Relaxed surfaces of Te6Sb3Y (R3m)

Miller indices refer to the conventional cell with roughly a = 4.3 Å, c = 63.6 Å. A slab's termination, or an adsorbate's site, needn't be the most stable one. Unless it was free, the lattice is the bulk crystal's, which may come from another functional.

A (0001) slab (3 Sb, 6 Te and 1 Y atoms), relaxed in r2SCAN with the first 4 atoms held:
10
Lattice="4.329 0 0 -2.1645 3.749 0 0 0 33.2696" pbc="T T F"
Sb 0 0 13.308
Te 0 2.499 14.974
Te 2.165 1.25 18.29
Y 0 0 19.919
Te 0 0 7.671
Sb 0 2.499 9.35
Te 2.165 1.25 11.325
Te 0 2.499 21.926
Sb 2.165 1.25 23.972
Te 0 0 25.606

A (11-20) slab (15 Sb, 30 Te and 5 Y atoms), relaxed in r2SCAN with the first 10 atoms held:
50
Lattice="7.4981 0 0 2.4994 21.1523 0 0 0 23.958" pbc="T T F"
Te 0 0.001 11.979
Sb 2.499 1.697 11.979
Te 4.999 3.642 11.979
Sb 7.498 5.659 11.979
Te 2.499 7.324 11.979
Te 4.999 10.641 11.979
Y 7.498 12.27 11.979
Te 2.499 14.254 11.979
Sb 4.999 16.334 11.979
Te 7.498 17.97 11.979
Te 5.008 11.063 7.224
Te 7.415 0.1 7.658
Te 4.953 3.634 7.717
Te 2.586 7.23 7.716
Te 2.32 14.227 7.666
Te 7.512 17.933 7.748
Sb 2.3 1.646 7.823
Sb 7.751 5.769 7.822
Y 7.534 12.272 7.852
Sb 5.274 16.366 7.878
Sb 6.129 1.73 9.642
Y 3.74 12.225 9.633
Te 1.215 3.66 9.675
Sb 3.874 5.539 9.716
Sb 8.81 16.208 9.715
Te 3.635 0.045 9.799
Te 6.29 7.292 9.805
Te 6.182 14.272 9.791
Te 3.741 17.899 9.799
Te 8.722 10.557 9.862
Te 8.722 10.557 14.096
Te 3.635 0.045 14.159
Sb 3.874 5.539 14.242
Te 6.29 7.292 14.153
Te 6.182 14.272 14.167
Sb 8.81 16.208 14.243
Te 3.741 17.899 14.159
Sb 6.129 1.73 14.316
Te 1.215 3.66 14.283
Y 3.74 12.225 14.325
Sb 2.3 1.646 16.135
Sb 7.751 5.769 16.136
Y 7.534 12.272 16.106
Sb 5.274 16.366 16.08
Te 4.953 3.634 16.241
Te 2.586 7.23 16.242
Te 7.512 17.933 16.21
Te 7.415 0.1 16.3
Te 2.32 14.227 16.292
Te 5.008 11.063 16.734

A (1 0 -1 10) slab (12 Sb, 24 Te and 4 Y atoms), relaxed in r2SCAN with the first 20 atoms held:
40
Lattice="4.329 0 0 0 24.5681 0 0 0 25.5945" pbc="T T F"
Te 2.165 4.712 10.878
Te 0 16.941 10.91
Y 0 6.75 11.125
Sb 2.165 19.037 11.123
Te 2.165 9.094 11.192
Sb 0 11.52 11.21
Te 0 21.347 11.21
Sb 2.165 23.719 11.26
Te 0 1.221 11.489
Te 2.165 13.565 11.453
Te 0 6.619 14.106
Te 2.165 18.848 14.138
Y 2.165 8.657 14.353
Te 0 11.001 14.42
Sb 2.165 13.427 14.438
Sb 0 20.944 14.351
Te 2.165 23.254 14.438
Sb 0 1.058 14.488
Te 2.165 3.128 14.717
Te 0 15.472 14.681
Te 0 3.014 7.082
Te 2.165 14.971 7.747
Y 2.165 4.737 7.89
Te 0 7.184 7.983
Sb 0 16.866 8.029
Te 2.165 19.432 8.025
Sb 2.165 9.442 8.33
Te 0 11.572 8.344
Sb 0 21.575 8.334
Te 2.165 23.819 8.448
Te 0 20.81 17.171
Sb 2.165 23.095 17.312
Te 2.165 8.67 17.375
Y 0 10.771 17.399
Te 0 0.603 17.607
Sb 2.165 3.213 17.61
Te 2.165 12.918 17.623
Sb 0 15.636 17.6
Te 2.165 17.517 17.741
Te 0 5.073 17.878

A (10-17) slab (18 Sb, 36 Te and 6 Y atoms), relaxed in r2SCAN with the first 22 atoms held:
60
Lattice="8.658 0 0 -2.1645 22.8898 0 0 0 25.6934" pbc="T T F"
Sb 0 19.205 11.114
Sb 4.329 19.205 11.114
Te 2.165 21.479 11.526
Te 6.494 21.479 11.526
Sb 2.165 0.931 11.91
Sb 6.494 0.931 11.91
Te 2.165 6.49 12.316
Te 6.494 6.49 12.316
Te 0 2.948 12.428
Te 4.329 2.948 12.428
Y 0 8.473 12.848
Y 4.329 8.473 12.848
Te 2.165 10.784 13.244
Te 6.494 10.784 13.244
Sb 0 13.183 13.605
Sb 4.329 13.183 13.605
Te 2.165 15.174 14.134
Te 6.494 15.174 14.134
Te 0 18.592 14.072
Te 4.329 18.592 14.072
Sb 2.165 20.637 14.579
Sb 6.494 20.637 14.579
Sb 2.169 18.152 7.828
Te 0.065 19.929 7.969
Te 4.277 20.043 7.986
Te -0.011 5.413 8.214
Te 4.316 5.16 8.526
Sb 2.268 22.088 8.684
Te 6.525 1.394 8.773
Sb 6.526 22.515 8.787
Te 2.127 1.613 9.173
Y 2.17 6.916 9.367
Y 6.465 6.914 9.368
Te -0.005 9.326 9.83
Te 4.328 9.301 9.802
Sb 6.486 11.549 10.409
Sb 2.13 11.576 10.411
Te 2.178 17.187 10.542
Te -0.012 13.614 10.645
Te 6.475 17.304 10.627
Te 4.328 13.623 10.679
Te 6.503 0.026 14.723
Te -0.023 22.844 15.156
Sb 4.345 2.648 15.332
Sb -0.038 2.659 15.322
Te 6.473 4.472 15.849
Te 2.164 4.436 15.862
Te 0 8.076 15.913
Te 4.326 8.068 15.895
Y 2.169 10.111 16.212
Y 6.486 10.108 16.212
Te -0.001 12.236 16.59
Te 4.328 12.227 16.637
Sb 2.151 14.983 17.048
Sb 6.513 14.957 17.035
Te 0.002 16.83 17.434
Te 2.249 20.149 17.381
Te 6.42 20.11 17.377
Te 4.333 16.77 17.501
Sb -0.004 21.788 17.766
